Relaxed surfaces of CsLiGa2Se2Te2 (C2/m)

Miller indices refer to the conventional cell with roughly a = 20.1 Å, b = 6.3 Å, c = 7.9 Å, beta = 98.8°. A slab's termination, or an adsorbate's site, needn't be the most stable one. Unless it was free, the lattice is the bulk crystal's, which may come from another functional.

A (001) slab (4 Cs, 8 Ga, 4 Li, 8 Se and 8 Te atoms), relaxed in r2SCAN+rVV10:
32
Lattice="6.2802 0 0 3.1401 10.0349 0 0 0 32.2208" pbc="T T F"
Te 3.14 8.632 8.229
Cs 3.14 4.813 9.791
Se 3.14 0.764 10.104
Ga 4.705 8.898 10.254
Ga 7.856 8.898 10.254
Te 6.28 6.912 10.865
Li 1.57 1.202 12.149
Li 4.71 1.202 12.149
Se 3.14 9.211 12.145
Se 6.28 3.251 12.161
Te 3.14 5.577 13.546
Ga 1.564 3.563 14.045
Ga 4.716 3.563 14.045
Se 3.14 1.682 14.188
Cs 6.28 7.865 14.606
Te 6.28 3.868 16.092
Te 3.14 9.709 16.129
Cs 3.14 5.712 17.615
Se 3.14 1.86 18.033
Ga 4.704 10.014 18.176
Ga 7.856 10.014 18.176
Te 6.28 8 18.674
Se 6.28 0.291 20.06
Li 1.57 2.34 20.072
Li 4.71 2.34 20.072
Se 6.28 4.366 20.075
Te 3.14 6.664 21.355
Ga 1.565 4.679 21.967
Ga 4.715 4.679 21.967
Se 3.14 2.778 22.117
Cs 6.28 8.764 22.429
Te 6.28 4.944 23.992

A (100) slab (4 Cs, 8 Ga, 4 Li, 8 Se and 8 Te atoms), relaxed in r2SCAN+rVV10:
32
Lattice="6.2802 0 0 0 7.9453 0 0 0 34.4944" pbc="T T F"
Te 0 0.588 8.067
Cs 0 4.553 8.784
Ga 1.581 0.673 10.125
Ga 4.699 0.673 10.125
Se 3.14 6.695 10.099
Te 3.14 2.732 10.334
Se 0 0.445 12
Li 1.592 6.345 12.179
Li 4.688 6.345 12.179
Se 0 4.265 12.496
Se 3.14 6.126 14.227
Ga 1.58 4.228 14.379
Ga 4.7 4.228 14.379
Te 3.14 2.157 14.474
Cs 0 0.406 15.934
Te 0 4.507 16.43
Te 3.14 6.91 18.064
Cs 3.14 3.066 18.56
Te 0 1.315 20.021
Ga 1.56 7.188 20.116
Ga 4.72 7.188 20.116
Se 0 5.291 20.267
Se 3.14 7.152 21.999
Li 1.548 5.072 22.315
Li 4.732 5.072 22.315
Se 3.14 3.027 22.495
Te 0 0.739 24.161
Ga 1.559 2.799 24.369
Ga 4.721 2.799 24.369
Se 0 4.722 24.395
Cs 3.14 6.864 25.71
Te 3.14 2.884 26.427

A (201) slab (4 Cs, 8 Ga, 4 Li, 8 Se and 8 Te atoms), relaxed in r2SCAN+rVV10:
32
Lattice="6.2802 0 0 3.1401 13.6939 0 0 0 25.8353" pbc="T T F"
Cs 3.14 4.064 8.485
Te 6.28 6.43 8.461
Te 6.28 1.762 8.585
Se 3.14 9.212 8.56
Se 6.28 12.779 8.643
Li 4.708 10.995 9.727
Li 7.852 10.995 9.727
Ga 4.71 7.916 9.911
Ga 7.85 7.916 9.911
Ga 1.581 0.313 10.067
Ga 4.699 0.313 10.067
Se 6.28 9.395 11.093
Se 3.14 12.517 11.212
Te 3.14 6.623 11.552
Te 3.14 1.654 11.662
Cs 6.28 3.956 12.005
Cs 3.14 9.726 13.83
Te 6.28 12.027 14.173
Te 6.28 7.058 14.284
Se 6.28 1.165 14.624
Se 3.14 4.287 14.742
Ga 4.721 13.369 15.768
Ga 7.839 13.369 15.768
Ga 1.57 5.765 15.924
Ga 4.71 5.765 15.924
Li 1.568 2.687 16.108
Li 4.712 2.687 16.108
Se 3.14 0.903 17.192
Te 3.14 11.92 17.25
Se 6.28 4.469 17.275
Te 3.14 7.252 17.374
Cs 6.28 9.617 17.35

A (111) slab (10 Cs, 20 Ga, 10 Li, 20 Se and 20 Te atoms), relaxed in r2SCAN+rVV10:
80
Lattice="10.1276 0 0 0.7773 10.486 0 0 0 39.6061" pbc="T T F"
Se 7.061 7.685 8.005
Cs 2.822 4.048 8.652
Li 9.292 8.419 9.121
Se 3.096 7.628 9.213
Ga 5.345 8.453 9.441
Te 3.888 0.495 9.799
Ga 7.648 6.129 9.803
Te 6.464 3.79 10.029
Te 10.143 6.078 10.118
Ga 2.611 9.591 10.605
Te 10.26 10.448 10.762
Li 3.701 7.139 11.567
Se 6.299 7.444 11.614
Ga 5.607 5.082 12.079
Se 3.148 4.85 12.293
Cs 9.729 3.408 12.765
Cs 5.775 0.691 12.968
Se 2.89 9.002 13.033
Ga 10.605 9.275 13.125
Li 1.958 6.684 13.79
Se 9.509 7.152 13.774
Te 6.389 4.44 14.486
Ga 3.8 4.299 14.579
Te 2.654 2.009 15.048
Te 9.048 0.29 15.129
Te 5.973 8.541 15.632
Ga 8.577 8.526 15.568
Se 2.679 5.806 16.165
Li 10.179 6.039 16.157
Ga 1.831 3.629 16.92
Se 9.506 3.684 17.022
Cs 5.942 1.782 17.456
Cs 2.6 9.52 17.464
Se 9.142 7.691 17.832
Ga 6.687 7.736 17.977
Se 5.792 5.521 18.606
Li 8.408 5.338 18.654
Te 2.554 2.895 19.3
Ga 10.085 2.901 19.295
Te 8.928 0.595 19.654
Te 5.876 9.233 19.952
Te 2.123 6.933 20.306
Ga 4.719 6.927 20.311
Se 9.012 4.307 21
Li 6.397 4.49 20.952
Ga 8.117 2.093 21.629
Se 5.663 2.138 21.774
Cs 2.077 0.308 22.142
Cs 8.863 8.046 22.15
Se 5.299 6.144 22.585
Ga 2.846 6.199 22.686
Li 4.626 3.79 23.449
Se 1.997 4.022 23.442
Ga 6.227 1.302 24.038
Te 8.832 1.287 23.974
Te 5.757 9.539 24.477
Te 2.022 7.819 24.558
Ga 0.877 5.529 25.027
Te 8.415 5.388 25.121
Se 5.295 2.676 25.832
Li 2.718 3.144 25.816
Ga 4.2 0.553 26.481
Se 1.787 0.826 26.573
Cs 9.029 9.138 26.638
Cs 5.076 6.421 26.841
Se 1.529 4.978 27.313
Ga 9.197 4.746 27.527
Se 8.506 2.385 27.992
Li 0.976 2.69 28.039
Te 5.322 9.866 28.844
Ga 2.066 0.237 29.001
Te 4.661 3.75 29.488
Te 8.34 6.039 29.577
Ga 7.156 3.699 29.803
Te 0.789 9.333 29.807
Ga 9.46 1.376 30.165
Se 1.581 2.201 30.393
Li 5.513 1.409 30.486
Cs 1.855 5.78 30.955
Se 7.743 2.143 31.601

A (510) slab (12 Cs, 24 Ga, 12 Li, 24 Se and 24 Te atoms), relaxed in r2SCAN+rVV10:
96
Lattice="7.9453 0 0 -1.4912 18.5736 0 0 0 34.9031" pbc="T T F"
Li 4.919 9.159 8.263
Ga 2.68 13.158 8.628
Te 2.849 15.592 8.611
Te 7.253 0.498 8.896
Te 1.606 4.346 8.974
Se 4.504 11.633 8.966
Te 0.601 11.709 8.967
Cs 6.705 15.184 8.956
Se 5.721 4.433 9.132
Se 2.744 8.021 9.151
Se 6.925 8.162 9.299
Cs 3.338 0.681 9.396
Ga -0.32 5.968 9.534
Ga 7.514 2.933 9.778
Li 4.871 6.745 9.908
Ga 2.626 10.348 9.872
Ga 7.286 0.247 11.49
Li 5.005 3.991 11.51
Ga 2.554 7.728 11.561
Se 7.132 2.566 12.233
Te 0.445 6.32 12.335
Cs 6.63 10.079 12.295
Te 5.505 13.744 12.326
Se 3.864 17.533 12.344
Se 4.409 6.393 12.444
Te -0.122 17.452 12.375
Se 2.907 2.658 12.514
Te 2.699 10.147 12.487
Cs 1.653 14.022 12.489
Ga 2.569 4.98 13.16
Ga 5.727 16.186 13.214
Li 5.06 1.343 13.288
Ga 2.619 2.369 14.934
Ga 5.738 13.51 14.912
Li 3.42 17.271 14.9
Cs 6.626 4.603 15.609
Se 5.505 15.845 15.641
Te 5.604 8.419 15.68
Te -0.112 12.208 15.714
Te 0.56 1.055 15.8
Se 4.528 1.097 15.825
Te 2.687 4.845 15.769
Se 3.871 12.149 15.756
Se 1.34 15.987 15.885
Cs 1.702 8.669 16.007
Ga 5.794 10.861 16.589
Li 3.421 14.557 16.594
Ga 1.139 18.317 16.637
Ga 5.804 8.186 18.266
Li 3.523 11.946 18.309
Ga 1.15 15.642 18.314
Cs 5.242 17.834 18.897
Se 5.603 10.516 19.018
Te 5.748 3.085 19.135
Se 3.907 6.833 19.078
Te -0.07 6.874 19.104
Se 3.073 14.354 19.148
Te -0.89 14.295 19.189
Te 1.34 18.084 19.223
Cs 1.808 3.326 19.294
Se 1.438 10.658 19.262
Ga 5.815 5.56 19.969
Li 3.523 9.231 20.003
Ga 1.205 12.993 19.991
Li 3.375 6.586 21.615
Ga 5.866 2.95 21.743
Ga 1.216 10.316 21.689
Se 5.527 5.271 22.389
Cs 5.29 12.481 22.414
Te 4.245 16.355 22.416
Se 4.026 1.536 22.459
Te 7.065 9.051 22.528
Te 0.045 1.609 22.568
Se 3.08 8.97 22.559
Te 1.438 12.759 22.577
Cs 0.314 16.424 22.608
Se 1.302 5.363 22.67
Ga 5.88 0.201 23.342
Li 3.43 3.938 23.393
Ga 1.149 7.682 23.413
Li 3.564 1.184 24.996
Ga 4.318 16.155 25.032
Ga 0.92 4.997 25.125
Ga 0.81 1.961 25.369
Cs 5.096 7.248 25.507
Se 0.018 18.341 25.604
Se 2.713 3.496 25.771
Se 4.2 18.481 25.752
Te 6.828 3.583 25.929
Cs 0.238 11.319 25.947
Te 6.343 14.794 25.936
Se 2.439 14.87 25.937
Te 1.181 7.432 26.008
Te 4.095 10.911 26.292
Ga 4.264 13.345 26.275
Li 2.024 17.344 26.641

A (31-1) slab (6 Cs, 12 Ga, 6 Li, 12 Se and 12 Te atoms), relaxed in r2SCAN+rVV10 with the first 16 atoms held:
48
Lattice="10.1276 0 0 3.1162 11.844 0 0 0 27.2292" pbc="T T F"
Se 2.047 6.947 12.318
Ga 9.715 6.98 12.355
Te 8.908 9.46 12.376
Cs 2.841 0.281 12.633
Li 3.307 4.71 12.588
Se 5.926 4.616 12.719
Ga 7.045 2.428 12.802
Te 9.641 2.445 12.861
Te 5.164 8.313 14.368
Ga 7.761 8.33 14.427
Se 8.879 6.142 14.51
Li 11.498 6.048 14.641
Cs 11.964 10.477 14.596
Te 5.897 1.298 14.853
Se 2.63 3.811 14.911
Ga 5.09 3.778 14.874
Te 2.573 6.844 8.103
Se 6.091 4.527 8.253
Ga 3.862 4.726 8.534
Se 9.785 1.825 8.561
Li 7.245 2.343 8.572
Te 6.483 11.338 8.56
Cs 9.741 9.401 8.681
Ga 4.115 11.738 8.951
Te 9.042 5.677 10.22
Ga 11.614 5.731 10.232
Se 2.68 3.57 10.268
Li 5.378 3.465 10.506
Cs 5.685 7.834 10.452
Ga 8.964 1.091 10.733
Te 2.746 10.43 10.723
Se 6.506 1.17 10.752
Te 1.931 0.329 16.507
Se 8.299 9.588 16.477
Ga 5.841 9.668 16.496
Li 9.427 7.294 16.723
Cs 9.12 2.925 16.777
Ga 3.191 5.027 16.998
Te 5.764 5.081 17.009
Se 1.997 7.189 16.961
Ga 3.679 10.864 18.278
Cs 5.064 1.357 18.548
Ga 10.944 6.033 18.696
Li 7.561 8.416 18.657
Se 5.02 8.933 18.668
Te 11.438 11.264 18.669
Se 8.714 6.231 18.976
Te 2.105 3.915 19.126

A (20-1) slab (4 Cs, 8 Ga, 4 Li, 8 Se and 8 Te atoms), relaxed in r2SCAN+rVV10 with the first 14 atoms held:
32
Lattice="6.2802 0 0 3.1401 11.8377 0 0 0 32.5561" pbc="T T F"
Cs 6.28 11.642 13.441
Se 3.14 8.998 14.361
Se 6.28 6.492 14.782
Te 3.14 3.827 14.85
Te 6.28 0.861 15.654
Ga 4.704 7.969 15.958
Ga 7.856 7.969 15.958
Ga 1.576 2.711 16.599
Ga 4.704 2.711 16.599
Te 6.28 9.819 16.903
Te 3.14 6.853 17.706
Se 6.28 4.188 17.774
Se 3.14 1.682 18.195
Cs 3.14 10.876 19.115
Te 3.14 8.939 8.701
Te 6.28 5.678 8.768
Ga 4.694 7.339 9.937
Ga 7.867 7.339 9.937
Se 6.28 8.659 11.345
Se 3.14 6.054 11.469
Cs 6.28 3.966 12.191
Li 4.671 7.502 12.934
Li 7.889 7.502 12.934
Li 1.609 3.178 19.623
Li 4.671 3.178 19.623
Cs 6.28 6.714 20.365
Se 3.14 4.626 21.087
Se 6.28 2.021 21.211
Ga 1.587 3.341 22.619
Ga 4.694 3.341 22.619
Te 6.28 5.001 23.788
Te 3.14 1.741 23.855

A (20-1) slab (6 Cs, 12 Ga, 6 Li, 12 Se and 12 Te atoms), relaxed in r2SCAN+rVV10 with the first 12 atoms held:
48
Lattice="6.2802 0 0 3.1401 11.8377 0 0 0 39.2166" pbc="T T F"
Te 6.28 9.819 16.903
Te 3.14 6.853 17.706
Se 6.28 4.188 17.774
Se 3.14 1.682 18.195
Cs 3.14 10.876 19.115
Li 1.578 3.174 19.608
Li 4.702 3.174 19.608
Cs 6.28 7.31 20.101
Se 3.14 4.666 21.022
Se 6.28 2.16 21.443
Te 6.28 11.332 21.511
Te 3.14 8.366 22.314
Te 3.14 8.896 8.727
Te 6.28 5.636 8.782
Ga 4.693 7.292 9.957
Ga 7.867 7.292 9.957
Se 6.28 8.599 11.375
Se 3.14 6.005 11.488
Cs 6.28 3.923 12.204
Li 4.669 7.445 12.958
Li 7.891 7.445 12.958
Cs 6.28 11.511 13.53
Se 3.14 8.988 14.357
Te 3.14 3.81 14.821
Se 6.28 6.469 14.844
Te 6.28 0.885 15.608
Ga 4.703 7.969 15.959
Ga 7.857 7.969 15.959
Ga 1.578 2.719 16.587
Ga 4.702 2.719 16.587
Ga 1.578 3.629 22.629
Ga 4.702 3.629 22.629
Ga 4.717 10.216 23.258
Ga 7.844 10.216 23.258
Te 6.28 5.463 23.608
Te 3.14 2.538 24.395
Se 3.14 11.716 24.373
Se 6.28 9.197 24.859
Cs 3.14 6.675 25.687
Li 4.751 10.74 26.258
Li 7.809 10.74 26.258
Cs 6.28 2.425 27.012
Se 3.14 0.343 27.728
Se 3.14 9.586 27.842
Ga 4.727 10.894 29.26
Ga 7.833 10.894 29.26
Te 6.28 0.712 30.434
Te 6.28 9.289 30.49

A (31-2) slab (8 Cs, 16 Ga, 8 Li, 16 Se and 16 Te atoms), relaxed in r2SCAN+rVV10 with the first 20 atoms held:
64
Lattice="12.2471 0 0 4.8396 12.8848 0 0 0 29.2607" pbc="T T F"
Se 13.039 6.028 12.926
Ga 14.062 8.264 12.903
Ga 8.178 10.029 13.22
Se 9.202 12.265 13.197
Li 2.176 3.996 13.842
Se 1.135 1.646 14.074
Te 9.657 8.076 14.083
Cs 10.021 4.14 14.504
Ga 13.26 10.852 14.466
Te 5.986 10.439 14.571
Te 9.805 0.166 14.689
Cs 5.769 6.465 14.756
Ga 7.37 12.637 14.795
Te 6.133 2.528 15.178
Se 14.656 8.959 15.187
Li 13.614 6.608 15.419
Ga 7.612 0.575 16.041
Se 11.428 11.224 16.064
Se 2.752 4.577 16.335
Ga 1.728 2.341 16.358
Te 5.671 2.665 8.21
Ga 4.739 0.383 8.622
Cs 13.57 8.678 8.743
Te 14.066 4.907 8.89
Se 10.652 11.274 8.872
Li 9.393 9.131 9.246
Se 2.596 0.736 9.638
Ga 3.484 3.088 9.605
Se 10.645 7.003 9.986
Ga 9.834 4.773 10.451
Te 10.978 2.65 10.799
Li 8.848 11.579 10.753
Se 7.55 9.389 10.946
Ga 2.572 5.609 11.262
Te 7.48 5.276 11.367
Te 3.953 7.827 11.483
Cs 16.594 11.891 11.49
Cs 7.36 1.351 11.654
Ga 8.898 7.436 11.657
Se 3.998 3.713 11.935
Te 12.584 10.24 12.043
Li 2.945 1.398 12.214
Li 12.846 9.206 17.047
Te 3.207 0.364 17.218
Se 11.793 6.891 17.325
Ga 6.893 3.169 17.603
Cs 8.431 9.254 17.607
Te 11.837 2.777 17.778
Cs 16.283 11.598 17.771
Te 8.311 5.329 17.894
Ga 13.219 4.996 17.998
Se 8.241 1.216 18.315
Te 4.813 7.954 18.461
Li 11.782 11.91 18.508
Ga 5.956 5.832 18.809
Se 5.145 3.602 19.275
Se 13.194 9.868 19.623
Ga 12.306 7.516 19.656
Li 6.398 1.473 20.015
Te 13.972 5.698 20.37
Se 9.979 12.215 20.389
Cs 2.221 1.926 20.517
Ga 11.052 10.221 20.639
Te 10.12 7.939 21.051

A (51-2) slab (10 Cs, 20 Ga, 10 Li, 20 Se and 20 Te atoms), relaxed in r2SCAN+rVV10 with the first 34 atoms held:
80
Lattice="12.2471 0 0 -0.9667 14.8309 0 0 0 32.1582" pbc="T T F"
Se -0.175 3.768 13.194
Se 11.456 11.063 13.512
Te 4.651 9.382 13.642
Cs 4.803 1.986 13.799
Li 0.4 1.349 14.031
Ga 2.459 8.02 14.016
Ga 9.624 9.512 14.048
Se 3.052 5.717 14.644
Te 2.59 13.134 14.629
Te 10.301 7.121 14.803
Se 9.838 14.538 14.788
Li 1.21 4.075 15.401
Ga 3.267 10.742 15.384
Ga 10.432 12.235 15.416
Cs 9.055 3.438 15.633
Te 8.239 10.873 15.79
Se 1.435 9.192 15.92
Se 1.785 1.656 16.238
Te 6.261 14.805 16.368
Cs 6.413 7.409 16.525
Ga 4.069 13.444 16.742
Ga 12.201 0.105 16.774
Li 2.011 6.773 16.757
Te 5.166 3.726 17.355
Se 4.663 11.14 17.37
Se 0.168 5.131 17.514
Te -0.336 12.545 17.529
Ga 5.844 1.335 18.11
Ga 0.762 2.827 18.143
Li 2.82 9.498 18.127
Cs 10.665 8.862 18.359
Te 10.816 1.466 18.516
Se 3.045 14.615 18.646
Se 3.395 7.079 18.964
Te 0.342 13.517 7.912
Ga 11.018 11.855 8.903
Te 11.438 2.364 9.212
Se 11.468 9.667 9.295
Ga 12.211 0.002 9.749
Li 9.838 8.028 10.191
Se 9.506 13.077 10.311
Cs 4.687 7.181 10.458
Se 9.713 5.538 10.776
Te 3.029 3.855 10.911
Ga 0.759 2.601 11.215
Cs 1.947 11.497 11.171
Li 10.189 10.686 11.302
Ga 8.215 3.931 11.696
Se 1.372 0.253 11.787
Te 1.036 7.664 11.881
Se 8.306 9.092 11.995
Te 8.301 1.528 12.05
Ga 1.693 5.253 12.635
Li 10.808 13.529 12.591
Ga 8.824 6.766 12.685
Cs 6.643 12.834 12.992
Te 6.631 5.41 13.139
Te 8.836 5.438 19.019
Cs 7.858 12.844 19.167
Ga 6.644 4.081 19.474
Ga 1.527 5.594 19.523
Li 3.693 12.149 19.567
Te 7.166 9.32 20.108
Se 7.162 1.755 20.163
Te 2.185 3.184 20.277
Se 1.849 10.595 20.371
Ga 7.253 6.916 20.462
Li 5.278 0.161 20.856
Ga 2.461 8.246 20.943
Cs 0.306 14.181 20.988
Te 0.191 6.992 21.247
Se 5.754 5.309 21.382
Cs 10.781 3.666 21.701
Se 4.995 12.601 21.847
Li 5.63 2.819 21.968
Ga 3.256 10.845 22.409
Se 4 1.18 22.864
Te 4.03 8.483 22.946
Ga 3.483 13.823 23.255
Te 1.911 12.161 24.247

A (51-2) slab (14 Cs, 28 Ga, 14 Li, 28 Se and 28 Te atoms), relaxed in r2SCAN+rVV10 with the first 34 atoms held:
112
Lattice="12.2471 0 0 -0.9667 14.8309 0 0 0 37.6104" pbc="T T F"
Se 1.435 9.192 15.92
Se 1.785 1.656 16.238
Te 6.261 14.805 16.368
Cs 6.413 7.409 16.525
Ga 4.069 13.444 16.742
Ga 12.201 0.105 16.774
Li 2.011 6.773 16.757
Te 5.166 3.726 17.355
Se 4.663 11.14 17.37
Se 0.168 5.131 17.514
Te -0.336 12.545 17.529
Ga 5.844 1.335 18.11
Ga 0.762 2.827 18.143
Li 2.82 9.498 18.127
Cs 10.665 8.862 18.359
Te 10.816 1.466 18.516
Se 3.045 14.615 18.646
Se 3.395 7.079 18.964
Te 8.838 5.398 19.094
Cs 8.023 12.833 19.252
Ga 6.646 4.036 19.468
Ga 1.564 5.529 19.5
Li 3.621 12.196 19.483
Se 7.239 1.733 20.096
Te 6.777 9.15 20.082
Se 1.778 10.554 20.24
Te 2.241 3.137 20.255
Ga 7.454 6.759 20.836
Li 5.397 0.091 20.853
Ga 2.372 8.251 20.869
Cs 0.028 14.285 21.085
Te 0.179 6.889 21.242
Se 5.622 5.208 21.372
Se 5.006 12.503 21.691
Te 0.341 13.509 7.865
Ga 11.031 11.852 8.886
Te 11.485 2.382 9.201
Se 11.483 9.67 9.303
Ga 12.228 0.002 9.708
Li 9.867 8.02 10.195
Se 9.517 13.088 10.281
Cs 4.722 7.215 10.454
Se 9.721 5.524 10.778
Te 3.112 3.851 10.908
Ga 0.84 2.592 11.18
Cs 1.945 11.502 11.182
Li 10.183 10.699 11.288
Se 1.417 0.228 11.732
Ga 8.202 3.924 11.676
Te 1.04 7.623 11.865
Te 8.267 1.516 11.992
Se 8.301 9.088 11.972
Ga 1.765 5.235 12.634
Li 10.813 13.54 12.56
Ga 8.811 6.76 12.668
Cs 6.656 12.842 13.018
Te 6.631 5.398 13.134
Se -0.084 3.732 13.182
Se 11.424 11.095 13.511
Te 4.617 9.434 13.6
Cs 4.788 2.007 13.845
Li 0.487 1.305 13.943
Ga 2.432 8.006 14.007
Ga 9.613 9.51 14.026
Te 2.588 13.151 14.627
Se 3.095 5.742 14.669
Te 10.279 7.127 14.784
Se 9.86 14.55 14.757
Li 1.234 4.079 15.394
Ga 3.25 10.754 15.388
Ga 10.424 12.258 15.418
Cs 9.13 3.328 15.568
Te 8.254 10.853 15.804
Te 10.434 10.841 21.806
Cs 10.525 3.536 22.043
Li 6.174 2.785 22.216
Ga 8.264 9.437 22.193
Ga 3.191 10.94 22.222
Te 8.409 14.567 22.826
Se 4.312 1.122 22.942
Se 8.828 7.145 22.853
Te 3.852 8.543 22.983
Ga 9.075 12.184 23.585
Ga 4.009 13.688 23.604
Li 6.921 5.559 23.667
Cs 2.619 4.857 23.765
Te 1.823 12.261 24.011
Se 7.264 10.6 24.099
Se 7.491 3.131 24.428
Te 0.777 1.466 24.476
Cs -0.215 8.853 24.592
Ga 10.844 0.103 24.943
Ga 5.643 1.629 24.976
Li 7.875 8.154 25.051
Te 11.387 5.348 25.618
Se 10.387 12.606 25.639
Te 5.401 14.072 25.745
Ga 11.452 2.94 25.935
Se 5.991 6.635 25.879
Li 8.505 10.995 26.322
Ga 6.568 4.271 26.431
Cs 4.496 10.192 26.429
Te 4.296 3.012 26.703
Se 9.934 1.34 26.832
Cs 1.719 14.48 27.156
Se 9.17 8.606 27.33
Li 8.821 13.675 27.415
Ga 7.427 6.862 27.902
Se 7.205 12.025 28.308
Te 8.17 4.482 28.409
Ga 7.657 9.842 28.725
Te 6.1 8.186 29.745

A (51-1) slab (8 Cs, 16 Ga, 8 Li, 16 Se and 16 Te atoms), relaxed in r2SCAN+rVV10 with the first 26 atoms held:
64
Lattice="10.1276 0 0 -0.7782 15.1085 0 0 0 30.7017" pbc="T T F"
Li 4.085 10.469 12.928
Se 6.704 10.415 13.079
Cs 3.392 1.457 13.284
Te 5.941 14.422 13.656
Ga 8.538 14.454 13.708
Ga 7.822 8.332 13.757
Te 0.291 8.365 13.81
Cs 3.619 6.221 14.182
Se -0.471 12.372 14.386
Li 2.148 12.317 14.538
Te 6.569 3.587 14.662
Ga 7.376 1.196 15.32
Se 9.836 1.154 15.293
Se 3.408 10.239 15.408
Ga 5.867 10.197 15.382
Te 6.675 7.806 16.04
Li 0.19 14.184 16.164
Se 2.809 14.13 16.316
Cs 9.625 5.172 16.52
Te 2.825 3.028 16.892
Ga 5.422 3.061 16.944
Ga 3.928 12.048 16.994
Te 6.524 12.08 17.046
Cs -0.276 9.936 17.418
Se 6.54 0.979 17.622
Li 9.159 0.924 17.774
Te 3.248 11.115 8.003
Se 6.827 9.018 8.821
Ga 4.591 9.276 9.042
Li 8.069 7.095 9.74
Se 0.471 6.528 9.854
Cs 6.546 12.595 10.055
Te 4.17 4.213 10.438
Ga 2.22 10.72 10.372
Te -0.342 10.605 10.466
Ga 1.833 4.8 10.765
Se 3.467 8.685 11.085
Cs 7.546 2.639 11.178
Li 6.133 8.644 11.279
Te -0.513 14.92 11.385
Se 2.802 12.529 11.968
Se 7.321 6.536 12.148
Ga 9.785 6.464 12.149
Ga 0.331 12.527 12.051
Te 0.498 4.08 12.871
Te 2.618 7.313 17.831
Ga 3.459 4.929 18.553
Se 5.923 4.858 18.554
Se -0.464 13.973 18.733
Ga 2.007 13.975 18.651
Te 2.851 11.581 19.317
Li 7.111 2.749 19.422
Cs 5.697 8.754 19.524
Se 9.777 2.709 19.617
Ga 1.283 6.593 19.936
Te 3.458 0.788 20.235
Ga 0.896 0.674 20.33
Te 9.073 7.18 20.264
Cs 5.919 13.907 20.647
Se 2.645 4.865 20.847
Li 5.175 4.298 20.962
Ga 8.653 2.118 21.659
Se 6.417 2.375 21.881
Te 9.995 0.278 22.698

A (71-1) slab (10 Cs, 20 Ga, 10 Li, 20 Se and 20 Te atoms), relaxed in r2SCAN+rVV10 with the first 44 atoms held:
80
Lattice="10.1276 0 0 -4.6725 19.0998 0 0 0 32.3816" pbc="T T F"
Ga -0.366 5.571 12.899
Li 4.085 9.633 12.994
Te 5.941 13.652 13.042
Ga -1.59 13.693 13.088
Se 6.704 9.605 13.153
Te -4.337 18.034 13.31
Te 0.442 3.326 13.952
Se -0.471 11.755 14.109
Te 0.291 7.709 14.22
Ga 7.822 7.668 14.174
Li 2.148 11.727 14.268
Se -1.07 15.743 14.344
Ga -3.529 15.79 14.363
Cs 3.392 0.812 14.872
Cs 3.619 5.659 14.95
Se 3.408 9.827 15.478
Ga 5.867 9.781 15.459
Li 0.19 13.843 15.554
Te 2.047 17.862 15.602
Ga 4.644 17.903 15.648
Se 2.809 13.815 15.713
Te 6.569 3.144 15.869
Te 6.675 7.536 16.512
Ga 3.928 11.878 16.734
Se 5.762 15.965 16.669
Te 6.524 11.919 16.78
Li -1.747 15.937 16.827
Ga 7.376 0.9 16.923
Se 9.836 0.853 16.904
Cs -0.502 5.022 17.432
Cs -0.276 9.868 17.51
Se -0.487 14.037 18.038
Ga 1.973 13.99 18.019
Li -3.704 18.053 18.114
Te 2.825 2.971 18.162
Ga 5.422 3.012 18.208
Se -1.085 18.025 18.272
Te 2.675 7.354 18.429
Te 2.78 11.746 19.072
Se 6.54 1.075 19.229
Ga 0.033 16.087 19.294
Te 2.63 16.128 19.339
Li 9.159 1.047 19.387
Ga 3.482 5.109 19.483
Te 3.27 9.511 8.033
Se 6.86 7.573 9.181
Ga 4.627 7.876 9.353
Cs 6.564 11.373 9.808
Li 8.062 5.801 10.409
Ga 2.227 9.47 10.428
Te -0.33 9.374 10.548
Se 0.465 5.295 10.618
Te -0.507 13.767 10.732
Se 3.482 7.579 11.448
Te 4.131 3.03 11.578
Li 6.147 7.583 11.662
Se 2.823 11.514 11.723
Ga 1.801 3.703 11.776
Ga 0.346 11.539 11.778
Cs 2.61 15.425 12.452
Cs 7.491 1.625 12.577
Se 7.297 5.638 12.875
Se 5.946 5.042 19.507
Cs 5.753 9.055 19.805
Cs 5.961 14.356 19.929
Ga 1.316 6.977 20.606
Ga -1.903 18.241 20.604
Li 7.097 3.097 20.72
Se -4.379 18.266 20.659
Te -1.015 7.65 20.803
Se -0.366 3.101 20.934
Te -1.05 16.014 21.65
Te 3.446 1.306 21.834
Se 2.651 5.385 21.764
Ga 0.889 1.21 21.954
Li 5.182 4.88 21.973
Cs 2.008 18.407 22.573
Ga 8.616 2.805 23.028
Se 6.384 3.108 23.2
Te -0.154 1.17 24.349
